Relaxed structures from a DFT study of N on S's site beside N on S's site across the layer in free-standing monolayer 2H-WS2

They can include metastable forms and reference structures, such as a clean host or a free molecule. Learned potentials proposed many of the starting structures, and made any amorphous part.

A slab (N2S70W36, charge +2), relaxed in HSE06:
108
Lattice="18.9535 0 0 -9.4768 16.4142 0 0 0 19" pbc="T T F"
S 3.143 1.843 7.923
S 6.317 1.824 7.938
S 9.47 1.82 7.942
S 12.639 1.832 7.945
S 15.819 1.831 7.929
S 1.588 4.534 7.923
S -1.584 4.554 7.926
S 4.74 4.559 7.946
S 7.898 4.562 7.941
S 11.057 4.555 7.943
S 14.206 4.561 7.949
S -3.155 7.294 7.942
S -0.001 7.276 7.948
S 3.16 7.293 7.938
S 6.321 7.293 7.941
S 9.471 7.291 7.941
S 12.634 7.301 7.942
S -4.74 10.029 7.941
S -1.577 10.033 7.943
S 1.584 10.023 7.943
S 4.733 10.025 7.941
S 7.895 10.033 7.942
S 11.062 10.025 7.942
S -6.316 12.77 7.942
S -3.155 12.767 7.943
S -0.003 12.764 7.942
S 3.161 12.771 7.943
S 6.327 12.764 7.944
S 9.475 12.757 7.948
S -7.904 15.5 7.926
S -4.755 15.51 7.948
S -1.583 15.509 7.943
S 1.585 15.501 7.944
S 4.743 15.504 7.948
S 7.917 15.519 7.929
N -0.012 1.816 8.727
W 3.133 0.026 9.5
W 6.306 0.003 9.5
W 12.64 0.016 9.501
W 15.802 0.003 9.501
W 4.741 2.728 9.5
W 7.894 2.742 9.5
W 11.045 2.729 9.501
W 14.237 2.722 9.501
W 1.614 2.755 9.5
W 17.335 2.787 9.501
W 0.01 5.435 9.5
W 3.155 5.476 9.5
W 6.316 5.47 9.5
W 9.483 5.466 9.501
W 12.632 5.484 9.501
W 15.784 5.47 9.501
W -4.729 8.203 9.5
W -1.578 8.212 9.5
W 1.576 8.194 9.5
W 4.743 8.2 9.5
W 7.897 8.214 9.5
W 11.045 8.2 9.501
W -3.166 10.938 9.5
W 0.009 10.937 9.5
W 3.16 10.949 9.5
W 6.307 10.935 9.5
W 9.486 10.932 9.501
W -6.316 10.951 9.5
W -4.732 13.676 9.5
W -1.579 13.688 9.5
W 1.572 13.673 9.501
W 4.755 13.673 9.501
W 7.897 13.703 9.501
W 11.05 13.669 9.5
W 0.007 16.411 9.501
W 9.502 16.354 9.5
N -0.012 1.816 10.274
S 3.143 1.843 11.077
S 6.317 1.824 11.062
S 9.47 1.82 11.06
S 12.639 1.832 11.058
S 15.819 1.831 11.073
S 1.589 4.535 11.077
S -1.584 4.555 11.075
S 4.74 4.559 11.053
S 7.897 4.562 11.06
S 11.057 4.555 11.059
S 14.206 4.561 11.053
S -3.154 7.294 11.059
S -0.001 7.276 11.052
S 3.16 7.293 11.062
S 6.321 7.293 11.06
S 9.471 7.291 11.06
S 12.634 7.302 11.059
S -4.74 10.029 11.059
S -1.577 10.032 11.057
S 1.584 10.023 11.057
S 4.733 10.025 11.059
S 7.895 10.033 11.059
S 11.062 10.025 11.059
S -6.316 12.77 11.059
S -3.155 12.767 11.058
S -0.004 12.764 11.059
S 3.161 12.771 11.058
S 6.327 12.764 11.057
S 9.475 12.757 11.053
S -7.903 15.5 11.074
S -4.755 15.51 11.052
S -1.583 15.509 11.058
S 1.585 15.5 11.058
S 4.743 15.504 11.055
S 7.917 15.519 11.073

A slab (N2S70W36, charge -1, net moment 1 μB), relaxed in r2SCAN+rVV10:
108
Lattice="19.0199 0 0 -9.5099 16.4717 0 0 0 19" pbc="T T F"
S 3.119 1.839 7.935
S 6.323 1.831 7.937
S 9.511 1.83 7.939
S 12.698 1.831 7.937
S 15.903 1.839 7.935
S -1.567 4.525 7.935
S 1.568 4.525 7.935
S 4.746 4.569 7.939
S 7.922 4.572 7.938
S 11.099 4.572 7.938
S 14.275 4.569 7.94
S -3.162 7.304 7.937
S 0 7.301 7.938
S 3.163 7.304 7.937
S 6.336 7.319 7.938
S 9.51 7.32 7.939
S 12.684 7.318 7.938
S -4.755 10.065 7.94
S -1.585 10.059 7.939
S 1.585 10.059 7.939
S 4.756 10.065 7.94
S 7.925 10.07 7.938
S 11.096 10.07 7.938
S -6.35 12.825 7.937
S -3.175 12.814 7.939
S 0.001 12.811 7.939
S 3.176 12.814 7.939
S 6.351 12.825 7.937
S 9.51 12.822 7.94
S -7.959 15.596 7.935
S -4.771 15.565 7.938
S -1.59 15.559 7.939
S 1.591 15.559 7.939
S 4.772 15.566 7.938
S 7.96 15.596 7.935
N 0.001 1.829 8.398
W 3.15 0.011 9.5
W 6.329 0.003 9.499
W 9.51 0 9.499
W 12.692 0.003 9.5
W 15.871 0.011 9.5
W 0.001 0.106 9.501
W -1.492 2.691 9.5
W 1.494 2.692 9.5
W 4.733 2.744 9.5
W 7.917 2.742 9.499
W 11.104 2.742 9.5
W 14.288 2.743 9.5
W -3.157 5.471 9.5
W 0 5.466 9.5
W 3.158 5.471 9.5
W 6.335 5.487 9.499
W 9.51 5.487 9.499
W 12.686 5.487 9.5
W -4.748 8.229 9.5
W -1.582 8.223 9.5
W 1.582 8.223 9.499
W 4.749 8.229 9.499
W 7.923 8.237 9.499
W 11.098 8.237 9.499
W -6.341 10.989 9.5
W -3.17 10.98 9.499
W 0 10.977 9.499
W 3.171 10.98 9.499
W 6.342 10.989 9.5
W 9.51 10.987 9.5
W -7.935 13.746 9.5
W -4.763 13.734 9.5
W -1.587 13.727 9.499
W 1.588 13.727 9.499
W 4.764 13.734 9.5
W 7.936 13.746 9.5
N 0.001 1.83 10.602
S 3.119 1.839 11.065
S 6.323 1.831 11.062
S 9.51 1.83 11.059
S 12.698 1.831 11.062
S 15.902 1.839 11.065
S -1.567 4.525 11.065
S 1.568 4.525 11.065
S 4.746 4.57 11.059
S 7.922 4.572 11.06
S 11.099 4.572 11.061
S 14.275 4.569 11.06
S -3.162 7.304 11.062
S 0 7.301 11.062
S 3.163 7.304 11.062
S 6.336 7.318 11.06
S 9.51 7.32 11.06
S 12.684 7.319 11.061
S -4.755 10.065 11.059
S -1.584 10.059 11.06
S 1.585 10.059 11.06
S 4.756 10.065 11.059
S 7.925 10.07 11.061
S 11.096 10.07 11.061
S -6.35 12.825 11.062
S -3.175 12.814 11.06
S 0 12.811 11.06
S 3.176 12.814 11.06
S 6.351 12.825 11.062
S 9.51 12.821 11.06
S -7.958 15.596 11.065
S -4.771 15.565 11.062
S -1.59 15.559 11.06
S 1.591 15.559 11.06
S 4.772 15.565 11.062
S 7.959 15.596 11.065

A slab (N2S70W36, charge -1, net moment 1 μB), relaxed in r2SCAN+rVV10:
108
Lattice="19.0199 0 0 -9.5099 16.4717 0 0 0 19" pbc="T T F"
S 3.114 1.827 7.946
S 6.324 1.828 7.941
S 9.511 1.83 7.939
S 12.698 1.828 7.941
S 15.908 1.827 7.946
S -1.554 4.527 7.946
S 1.555 4.527 7.946
S 4.737 4.564 7.941
S 7.92 4.572 7.94
S 11.102 4.572 7.94
S 14.285 4.564 7.942
S -3.159 7.307 7.941
S 0.001 7.314 7.936
S 3.161 7.307 7.941
S 6.335 7.317 7.94
S 9.511 7.32 7.94
S 12.686 7.317 7.94
S -4.754 10.065 7.939
S -1.584 10.064 7.938
S 1.586 10.064 7.938
S 4.756 10.065 7.939
S 7.926 10.072 7.94
S 11.096 10.072 7.94
S -6.346 12.826 7.941
S -3.17 12.812 7.938
S 0.001 12.811 7.938
S 3.172 12.812 7.939
S 6.348 12.826 7.941
S 9.511 12.833 7.942
S -7.95 15.606 7.946
S -4.759 15.559 7.936
S -1.586 15.557 7.938
S 1.588 15.557 7.939
S 4.761 15.559 7.936
S 7.952 15.607 7.946
N 0.001 1.83 8.294
W 3.163 0.004 9.5
W 9.511 -0.001 9.5
W 15.858 0.004 9.5
W 0.001 0.19 9.5
W -1.419 2.65 9.5
W 1.421 2.65 9.5
W 4.728 2.737 9.5
W 7.919 2.741 9.5
W 11.103 2.741 9.5
W 14.294 2.737 9.5
W -3.148 5.47 9.5
W 0.001 5.482 9.5
W 3.15 5.47 9.5
W 6.329 5.483 9.5
W 9.511 5.487 9.5
W 12.692 5.483 9.5
W -4.747 8.231 9.5
W -1.579 8.23 9.5
W 1.58 8.23 9.5
W 4.749 8.231 9.5
W 7.923 8.237 9.5
W 11.098 8.237 9.5
W -6.339 10.989 9.5
W -3.169 10.981 9.5
W 0.001 10.98 9.5
W 3.171 10.981 9.5
W 6.341 10.989 9.5
W 9.511 10.994 9.5
W -4.756 13.733 9.5
W -1.584 13.726 9.5
W 1.586 13.726 9.5
W 4.757 13.733 9.5
W -7.931 13.754 9.5
W 7.933 13.754 9.5
W -3.176 16.469 9.5
W 3.178 16.469 9.5
N 0.001 1.83 10.706
S 3.114 1.827 11.054
S 6.324 1.828 11.059
S 9.511 1.83 11.061
S 12.698 1.828 11.059
S 15.907 1.827 11.054
S -1.553 4.527 11.054
S 1.555 4.527 11.054
S 4.737 4.564 11.058
S 7.92 4.572 11.06
S 11.101 4.572 11.06
S 14.284 4.564 11.059
S -3.159 7.307 11.059
S 0.001 7.314 11.064
S 3.161 7.307 11.059
S 6.335 7.317 11.06
S 9.511 7.32 11.06
S 12.686 7.317 11.06
S -4.754 10.065 11.061
S -1.584 10.064 11.061
S 1.586 10.064 11.061
S 4.756 10.065 11.061
S 7.926 10.072 11.06
S 11.096 10.072 11.06
S -6.346 12.826 11.059
S -3.17 12.812 11.061
S 0.001 12.811 11.062
S 3.172 12.812 11.061
S 6.348 12.826 11.059
S 9.511 12.832 11.059
S -7.95 15.606 11.054
S -4.759 15.559 11.064
S -1.586 15.557 11.061
S 1.588 15.557 11.061
S 4.761 15.559 11.064
S 7.952 15.606 11.054

A slab (N2S70W36, charge -1, net moment 1 μB), relaxed in r2SCAN+rVV10:
108
Lattice="19.0199 0 0 -9.5099 16.4717 0 0 0 19" pbc="T T F"
S 3.162 1.842 7.92
S 6.341 1.831 7.932
S 9.512 1.828 7.937
S 12.682 1.827 7.934
S 15.86 1.833 7.915
S -1.582 4.554 7.917
S 1.591 4.561 7.921
S 4.762 4.579 7.938
S 7.93 4.575 7.935
S 11.098 4.574 7.936
S 14.264 4.57 7.945
S -3.167 7.314 7.935
S 0.001 7.302 7.943
S 3.172 7.32 7.932
S 6.342 7.325 7.935
S 9.513 7.322 7.936
S 12.683 7.32 7.936
S -4.755 10.066 7.937
S -1.585 10.061 7.936
S 1.584 10.064 7.936
S 4.755 10.069 7.937
S 7.925 10.068 7.936
S 11.096 10.068 7.936
S -6.345 12.817 7.935
S -3.174 12.813 7.936
S -0.001 12.81 7.936
S 3.171 12.813 7.937
S 6.339 12.814 7.934
S 9.506 12.812 7.944
S -7.944 15.57 7.918
S -4.77 15.566 7.943
S -1.587 15.556 7.936
S 1.588 15.556 7.937
S 4.765 15.562 7.945
S 7.934 15.563 7.917
N -0.003 1.832 8.725
W 3.142 0.015 9.496
W 6.339 0.004 9.496
W 12.681 0.003 9.499
W 15.872 0.012 9.5
W 4.762 2.746 9.495
W 7.927 2.743 9.496
W 11.098 2.743 9.498
W 14.266 2.73 9.5
W 1.633 2.773 9.496
W 17.371 2.766 9.499
W -3.158 5.484 9.498
W -0.001 5.459 9.497
W 3.174 5.495 9.495
W 6.345 5.493 9.495
W 9.514 5.49 9.496
W 12.679 5.491 9.498
W -4.753 8.233 9.497
W -1.583 8.23 9.496
W 1.589 8.232 9.496
W 4.754 8.238 9.496
W 7.927 8.239 9.496
W 11.098 8.237 9.497
W -6.341 10.984 9.497
W -3.169 10.981 9.496
W -0.001 10.979 9.496
W 3.169 10.982 9.497
W 6.34 10.984 9.498
W 9.51 10.979 9.498
W -7.926 13.738 9.498
W -4.759 13.73 9.496
W -1.587 13.726 9.496
W 1.585 13.726 9.498
W 4.758 13.725 9.499
W 7.914 13.733 9.499
W 9.496 16.412 9.499
W 0.001 16.469 9.497
N -0.001 1.833 10.272
S 0.002 7.303 11.049
S -4.769 15.567 11.049
S 3.162 1.843 11.071
S 6.341 1.831 11.059
S 9.511 1.828 11.057
S 12.681 1.827 11.064
S 15.86 1.834 11.085
S -1.581 4.556 11.08
S 1.593 4.561 11.071
S 4.762 4.579 11.052
S 7.929 4.574 11.056
S 11.097 4.574 11.059
S 14.264 4.572 11.052
S -3.167 7.315 11.059
S 3.172 7.32 11.059
S 6.342 7.324 11.056
S 9.512 7.321 11.057
S 12.683 7.321 11.059
S -4.755 10.066 11.056
S -1.585 10.061 11.057
S 1.584 10.063 11.057
S 4.754 10.067 11.057
S 7.925 10.067 11.059
S 11.097 10.068 11.058
S -6.343 12.817 11.059
S -3.173 12.813 11.057
S -0.002 12.81 11.057
S 3.17 12.812 11.059
S 6.339 12.813 11.064
S 9.506 12.811 11.053
S -7.942 15.57 11.078
S -1.588 15.556 11.057
S 1.586 15.556 11.059
S 4.764 15.561 11.055
S 7.935 15.563 11.083

A slab (N2S70W36, charge -1, net moment 1 μB), relaxed in HSE06:
108
Lattice="18.9535 0 0 -9.4768 16.4142 0 0 0 19" pbc="T T F"
S 3.109 1.834 7.939
S 6.301 1.825 7.942
S 9.477 1.824 7.945
S 12.653 1.825 7.943
S 15.844 1.833 7.94
S -1.563 4.511 7.94
S 1.563 4.511 7.939
S 4.731 4.555 7.944
S 7.895 4.557 7.943
S 11.059 4.557 7.943
S 14.223 4.555 7.944
S -3.152 7.279 7.942
S 0 7.277 7.943
S 3.152 7.279 7.942
S 6.314 7.294 7.943
S 9.477 7.295 7.944
S 12.639 7.294 7.943
S -4.739 10.03 7.945
S -1.579 10.025 7.944
S 1.58 10.025 7.944
S 4.739 10.031 7.945
S 7.897 10.035 7.944
S 11.057 10.035 7.944
S -6.328 12.78 7.943
S -3.164 12.769 7.944
S 0 12.766 7.944
S 3.164 12.77 7.945
S 6.328 12.78 7.943
S 9.477 12.776 7.945
S -7.931 15.54 7.94
S -4.754 15.511 7.943
S -1.585 15.505 7.944
S 1.585 15.505 7.945
S 4.755 15.511 7.943
S 7.931 15.54 7.94
N 0 1.823 8.407
W 3.139 0.011 9.5
W 6.307 0.003 9.5
W 9.477 0 9.5
W 12.647 0.003 9.5
W 15.815 0.011 9.5
W 0 0.104 9.5
W -1.489 2.684 9.5
W 1.49 2.684 9.5
W 4.717 2.736 9.5
W 7.889 2.733 9.5
W 11.064 2.733 9.5
W 14.237 2.736 9.5
W 0 5.448 9.5
W -3.148 5.453 9.5
W 3.149 5.453 9.5
W 6.314 5.469 9.5
W 9.477 5.469 9.5
W 12.64 5.469 9.5
W -4.732 8.201 9.5
W -1.577 8.195 9.5
W 1.577 8.195 9.5
W 4.732 8.201 9.5
W 7.895 8.208 9.5
W 11.058 8.208 9.5
W -3.159 10.942 9.5
W 0 10.939 9.5
W 3.16 10.942 9.5
W 9.477 10.948 9.5
W -6.319 10.951 9.5
W 6.32 10.951 9.5
W -7.908 13.697 9.5
W -4.747 13.686 9.5
W -1.582 13.68 9.5
W 1.582 13.68 9.5
W 4.747 13.686 9.501
W 7.908 13.697 9.5
N 0 1.824 10.593
S 3.109 1.834 11.06
S 6.301 1.826 11.057
S 9.477 1.824 11.055
S 12.653 1.826 11.058
S 15.844 1.834 11.061
S -1.563 4.511 11.06
S 1.564 4.511 11.06
S 4.731 4.555 11.055
S 7.894 4.557 11.056
S 11.059 4.557 11.057
S 14.223 4.555 11.056
S -3.152 7.279 11.058
S 0 7.276 11.057
S 3.152 7.279 11.057
S 6.314 7.293 11.056
S 9.477 7.295 11.056
S 12.639 7.294 11.057
S -4.739 10.03 11.055
S -1.579 10.024 11.056
S 1.58 10.024 11.056
S 4.739 10.03 11.055
S 7.897 10.034 11.057
S 11.057 10.034 11.057
S -6.328 12.78 11.058
S -3.164 12.769 11.056
S 0 12.766 11.056
S 3.164 12.769 11.056
S 6.328 12.78 11.058
S 9.477 12.776 11.056
S -7.931 15.54 11.06
S -4.754 15.511 11.057
S -1.585 15.505 11.056
S 1.585 15.505 11.056
S 4.754 15.511 11.058
S 7.931 15.54 11.061

A slab (N2S70W36, charge -1, net moment 1 μB), relaxed in HSE06:
108
Lattice="18.9535 0 0 -9.4768 16.4142 0 0 0 19" pbc="T T F"
S 6.301 1.822 7.945
S 9.477 1.824 7.944
S 12.653 1.822 7.946
S 4.72 4.549 7.945
S 14.234 4.549 7.945
S 7.892 4.557 7.944
S 11.062 4.556 7.944
S -3.149 7.281 7.945
S 0 7.291 7.94
S 3.15 7.281 7.945
S 6.313 7.292 7.944
S 9.477 7.295 7.944
S 12.641 7.291 7.944
S -4.739 10.03 7.944
S -1.579 10.029 7.943
S 1.58 10.029 7.943
S 4.739 10.03 7.944
S 7.898 10.037 7.944
S 11.056 10.037 7.944
S -6.325 12.782 7.945
S -3.16 12.767 7.943
S 0 12.766 7.942
S 3.16 12.767 7.943
S 6.325 12.782 7.946
S 9.477 12.788 7.946
S -4.742 15.504 7.94
S -1.581 15.503 7.943
S 1.581 15.503 7.943
S 4.742 15.504 7.94
S 3.104 1.819 7.951
S 15.85 1.819 7.952
S -1.548 4.513 7.952
S 1.548 4.514 7.951
S -7.921 15.552 7.952
S 7.921 15.552 7.952
N 0 1.823 8.3
W 3.155 0.002 9.5
W 9.477 0 9.5
W 15.799 0.002 9.501
W 0 0.189 9.501
W -1.416 2.641 9.501
W 1.416 2.641 9.501
W 4.711 2.729 9.5
W 7.89 2.732 9.499
W 11.064 2.732 9.5
W 14.243 2.729 9.5
W -3.14 5.45 9.5
W 0 5.466 9.5
W 3.14 5.451 9.5
W 6.307 5.465 9.5
W 9.477 5.469 9.5
W 12.647 5.465 9.5
W -4.732 8.202 9.5
W -1.574 8.203 9.5
W 1.575 8.203 9.5
W 4.732 8.202 9.499
W 7.895 8.208 9.5
W 11.058 8.208 9.5
W -3.159 10.942 9.499
W 0 10.943 9.499
W 3.159 10.942 9.5
W -6.318 10.95 9.5
W 6.319 10.95 9.5
W 9.477 10.956 9.5
W -7.905 13.705 9.5
W -4.739 13.685 9.5
W -1.579 13.678 9.499
W 1.58 13.678 9.5
W 4.74 13.685 9.5
W 7.905 13.705 9.5
W -3.165 16.412 9.499
W 3.165 16.412 9.5
N 0 1.824 10.699
S 3.105 1.819 11.049
S 15.849 1.819 11.05
S -1.548 4.515 11.049
S 1.549 4.515 11.049
S -7.92 15.551 11.049
S 7.921 15.551 11.05
S 6.302 1.822 11.054
S 9.477 1.824 11.056
S 12.652 1.822 11.054
S 4.72 4.549 11.054
S 14.233 4.549 11.055
S 7.892 4.557 11.055
S 11.062 4.556 11.055
S -3.149 7.282 11.054
S 0 7.292 11.06
S 3.15 7.282 11.054
S 6.313 7.292 11.055
S 9.477 7.295 11.055
S 12.641 7.292 11.055
S -4.739 10.03 11.056
S -1.579 10.029 11.056
S 1.579 10.029 11.056
S 4.739 10.03 11.056
S 7.898 10.037 11.055
S 11.056 10.037 11.055
S -6.324 12.781 11.054
S -3.16 12.767 11.056
S 0 12.766 11.057
S 3.16 12.767 11.057
S 6.325 12.781 11.055
S 9.477 12.787 11.055
S -4.741 15.504 11.06
S -1.581 15.503 11.056
S 1.581 15.503 11.057
S 4.741 15.504 11.06

A slab (N2S70W36, charge -2), relaxed in r2SCAN+rVV10:
108
Lattice="19.0199 0 0 -9.5099 16.4717 0 0 0 19" pbc="T T F"
S 3.104 1.836 7.938
S 6.318 1.83 7.938
S 9.511 1.829 7.94
S 12.704 1.83 7.94
S 15.917 1.836 7.941
S -1.558 4.514 7.94
S 1.558 4.514 7.938
S 4.741 4.566 7.938
S 7.921 4.571 7.939
S 11.101 4.571 7.94
S 14.28 4.566 7.94
S -3.159 7.3 7.939
S 0 7.3 7.936
S 3.16 7.3 7.938
S 6.335 7.318 7.939
S 9.511 7.32 7.94
S 12.687 7.317 7.94
S -4.754 10.065 7.94
S -1.584 10.059 7.939
S 1.585 10.06 7.939
S 4.756 10.066 7.94
S 7.925 10.072 7.94
S 11.096 10.072 7.94
S -6.352 12.83 7.939
S -3.175 12.814 7.939
S 0.001 12.811 7.939
S 3.176 12.815 7.94
S 6.353 12.831 7.94
S 9.51 12.828 7.94
S -7.964 15.61 7.94
S -4.772 15.566 7.937
S -1.59 15.559 7.939
S 1.592 15.559 7.94
S 4.773 15.566 7.939
S 7.965 15.61 7.941
N 0 1.829 8.284
W 3.149 0.012 9.499
W 6.327 0.001 9.499
W 9.511 -0.001 9.5
W 12.694 0.001 9.501
W 15.872 0.012 9.501
W 0.001 0.19 9.501
W -1.42 2.65 9.501
W 1.421 2.65 9.499
W 4.725 2.744 9.498
W 7.915 2.739 9.499
W 11.106 2.739 9.5
W 14.296 2.744 9.501
W -3.154 5.464 9.5
W 0.001 5.465 9.499
W 3.155 5.464 9.498
W 6.331 5.485 9.498
W 9.511 5.487 9.499
W 12.69 5.485 9.5
W -4.745 8.229 9.5
W -1.579 8.223 9.499
W 1.58 8.223 9.499
W 4.746 8.229 9.499
W 7.923 8.237 9.499
W 11.098 8.237 9.5
W -6.34 10.992 9.5
W -3.169 10.981 9.499
W 0.001 10.978 9.499
W 3.17 10.981 9.499
W 6.341 10.992 9.5
W 9.511 10.991 9.5
W -4.762 13.737 9.499
W -1.586 13.727 9.499
W 1.588 13.727 9.5
W 4.763 13.737 9.501
W -7.939 13.752 9.5
W 7.941 13.752 9.501
N 0.001 1.831 10.716
S 3.104 1.837 11.059
S 6.317 1.831 11.059
S 9.51 1.83 11.059
S 12.703 1.831 11.062
S 15.917 1.837 11.061
S -1.557 4.515 11.06
S 1.559 4.514 11.059
S 4.741 4.566 11.058
S 7.92 4.571 11.059
S 11.1 4.571 11.06
S 14.281 4.567 11.061
S -3.158 7.3 11.06
S 0.001 7.301 11.061
S 3.16 7.3 11.059
S 6.334 7.317 11.059
S 9.51 7.32 11.059
S 12.687 7.318 11.06
S -4.754 10.066 11.059
S -1.584 10.059 11.059
S 1.585 10.059 11.059
S 4.755 10.065 11.059
S 7.925 10.072 11.06
S 11.096 10.072 11.06
S -6.351 12.83 11.06
S -3.175 12.814 11.059
S 0 12.81 11.06
S 3.175 12.814 11.06
S 6.353 12.83 11.061
S 9.511 12.828 11.061
S -7.963 15.61 11.06
S -4.771 15.566 11.061
S -1.591 15.559 11.059
S 1.591 15.559 11.06
S 4.773 15.566 11.064
S 7.965 15.61 11.061

A slab (N2S70W36, charge +1, net moment 1 μB), relaxed in HSE06:
108
Lattice="18.9535 0 0 -9.4768 16.4142 0 0 0 19" pbc="T T F"
S 3.143 1.84 7.923
S 6.315 1.826 7.939
S 9.473 1.822 7.941
S 12.638 1.829 7.941
S 15.815 1.834 7.927
S 1.586 4.538 7.923
S -1.584 4.552 7.922
S 4.741 4.561 7.947
S 7.897 4.56 7.941
S 11.055 4.557 7.942
S 14.208 4.563 7.946
S -3.157 7.295 7.94
S 0 7.278 7.948
S 3.159 7.292 7.939
S 6.319 7.295 7.941
S 9.474 7.293 7.941
S 12.634 7.299 7.941
S -4.739 10.03 7.942
S -1.578 10.03 7.942
S 1.581 10.025 7.943
S 4.735 10.028 7.941
S 7.895 10.031 7.942
S 11.059 10.027 7.941
S -6.317 12.768 7.94
S -3.159 12.768 7.942
S -0.002 12.765 7.942
S 3.161 12.77 7.943
S 6.324 12.766 7.941
S 9.477 12.758 7.946
S -7.906 15.502 7.923
S -4.754 15.511 7.948
S -1.584 15.506 7.943
S 1.583 15.503 7.943
S 4.746 15.506 7.945
S 7.916 15.515 7.927
N -0.009 1.819 8.729
W 3.131 0.02 9.5
W 6.311 0.006 9.501
W 9.478 0 9.5
W 12.641 0.011 9.5
W 15.807 0.007 9.499
W 4.737 2.731 9.501
W 7.894 2.737 9.501
W 11.052 2.732 9.5
W 14.227 2.728 9.5
W 1.62 2.759 9.5
W 17.333 2.783 9.5
W 0.004 5.438 9.5
W 3.154 5.473 9.501
W 6.32 5.473 9.501
W 9.478 5.469 9.5
W 12.631 5.478 9.5
W 15.79 5.472 9.5
W -4.735 8.205 9.5
W -1.58 8.206 9.5
W 1.581 8.198 9.501
W 4.738 8.204 9.501
W 7.896 8.209 9.5
W 11.052 8.204 9.5
W -6.318 10.946 9.5
W -3.162 10.941 9.5
W 0.003 10.94 9.501
W 3.16 10.944 9.5
W 6.313 10.94 9.5
W 9.481 10.935 9.5
W -4.74 13.679 9.5
W -1.581 13.683 9.501
W 1.577 13.677 9.5
W 4.75 13.677 9.5
W 7.897 13.692 9.5
W 11.055 13.674 9.5
W 9.497 16.355 9.5
N -0.009 1.819 10.27
S 3.143 1.84 11.078
S 6.315 1.825 11.063
S 9.473 1.822 11.059
S 12.639 1.829 11.059
S 15.815 1.834 11.072
S 1.586 4.538 11.077
S -1.585 4.552 11.077
S 4.741 4.561 11.054
S 7.898 4.56 11.06
S 11.055 4.557 11.059
S 14.208 4.563 11.054
S -3.157 7.295 11.06
S 0 7.277 11.053
S 3.159 7.293 11.063
S 6.319 7.295 11.06
S 9.474 7.293 11.06
S 12.634 7.299 11.059
S -4.739 10.03 11.059
S -1.578 10.03 11.059
S 1.581 10.025 11.058
S 4.736 10.028 11.059
S 7.895 10.031 11.059
S 11.059 10.027 11.059
S -6.318 12.768 11.06
S -3.159 12.768 11.059
S -0.002 12.766 11.059
S 3.162 12.77 11.057
S 6.324 12.766 11.059
S 9.476 12.758 11.054
S -7.907 15.502 11.077
S -4.754 15.511 11.053
S -1.584 15.507 11.058
S 1.584 15.503 11.057
S 4.746 15.507 11.054
S 7.916 15.515 11.072

A slab (N2S70W36, charge -1, net moment 1 μB), relaxed in HSE06:
108
Lattice="18.9535 0 0 -9.4768 16.4142 0 0 0 19" pbc="T T F"
S 3.147 1.836 7.93
S 6.314 1.828 7.943
S 9.479 1.824 7.945
S 12.642 1.822 7.941
S 15.816 1.829 7.924
S -1.573 4.539 7.923
S 1.59 4.567 7.92
S 4.741 4.571 7.948
S 7.9 4.559 7.943
S 11.06 4.557 7.943
S -3.154 7.291 7.941
S 0.001 7.285 7.95
S 3.159 7.306 7.937
S 6.319 7.298 7.943
S 9.479 7.294 7.944
S 12.64 7.293 7.943
S -4.737 10.029 7.944
S -1.58 10.029 7.943
S 1.576 10.033 7.943
S 4.734 10.033 7.943
S 7.895 10.028 7.944
S 11.058 10.028 7.943
S -6.323 12.768 7.943
S -3.163 12.769 7.944
S -0.003 12.769 7.944
S 3.155 12.769 7.943
S 6.309 12.761 7.938
S 9.468 12.758 7.948
S -7.914 15.505 7.93
S -1.584 15.505 7.944
S 1.581 15.504 7.943
S 7.896 15.489 7.92
S 14.22 4.557 7.951
S -4.756 15.512 7.951
S 4.748 15.507 7.95
N 0.021 1.812 8.746
W 3.134 0.014 9.5
W 6.312 0.003 9.5
W 9.477 0 9.5
W 12.637 0.001 9.5
W 15.815 0.01 9.5
W 4.736 2.742 9.5
W 7.898 2.736 9.5
W 11.063 2.734 9.5
W 14.225 2.723 9.5
W 1.63 2.8 9.5
W 17.339 2.757 9.5
W 0.001 5.448 9.5
W -3.143 5.469 9.5
W 3.159 5.493 9.5
W 6.323 5.475 9.5
W 9.481 5.469 9.5
W 12.637 5.471 9.5
W -4.734 8.202 9.5
W -1.58 8.205 9.5
W 1.583 8.209 9.5
W 4.736 8.212 9.5
W 7.898 8.206 9.5
W 11.06 8.205 9.5
W -6.318 10.942 9.5
W -3.159 10.943 9.5
W -0.003 10.944 9.5
W 3.154 10.945 9.5
W 6.312 10.943 9.5
W 9.476 10.936 9.5
W -4.744 13.681 9.5
W -1.583 13.68 9.5
W 1.577 13.681 9.5
W 4.738 13.674 9.5
W 7.879 13.667 9.5
W 11.049 13.676 9.5
W 9.447 16.338 9.5
N 0.021 1.812 10.254
S 14.22 4.557 11.049
S -4.755 15.512 11.049
S 3.147 1.836 11.07
S 6.314 1.828 11.057
S 9.478 1.824 11.055
S 12.642 1.822 11.06
S 15.816 1.829 11.077
S -1.573 4.539 11.077
S 1.59 4.567 11.08
S 4.741 4.571 11.052
S 7.9 4.559 11.057
S 11.06 4.557 11.057
S -3.154 7.291 11.06
S 0.001 7.285 11.05
S 3.159 7.306 11.062
S 6.319 7.298 11.056
S 9.479 7.294 11.056
S 12.64 7.293 11.057
S -4.737 10.029 11.055
S -1.58 10.029 11.057
S 1.576 10.033 11.057
S 4.734 10.033 11.057
S 7.895 10.028 11.057
S 11.058 10.028 11.057
S -6.323 12.768 11.057
S -3.163 12.769 11.056
S -0.004 12.769 11.056
S 3.155 12.769 11.057
S 6.309 12.761 11.063
S 9.469 12.758 11.052
S -7.914 15.505 11.07
S -1.584 15.505 11.056
S 1.58 15.504 11.057
S 4.748 15.507 11.05
S 7.896 15.489 11.08
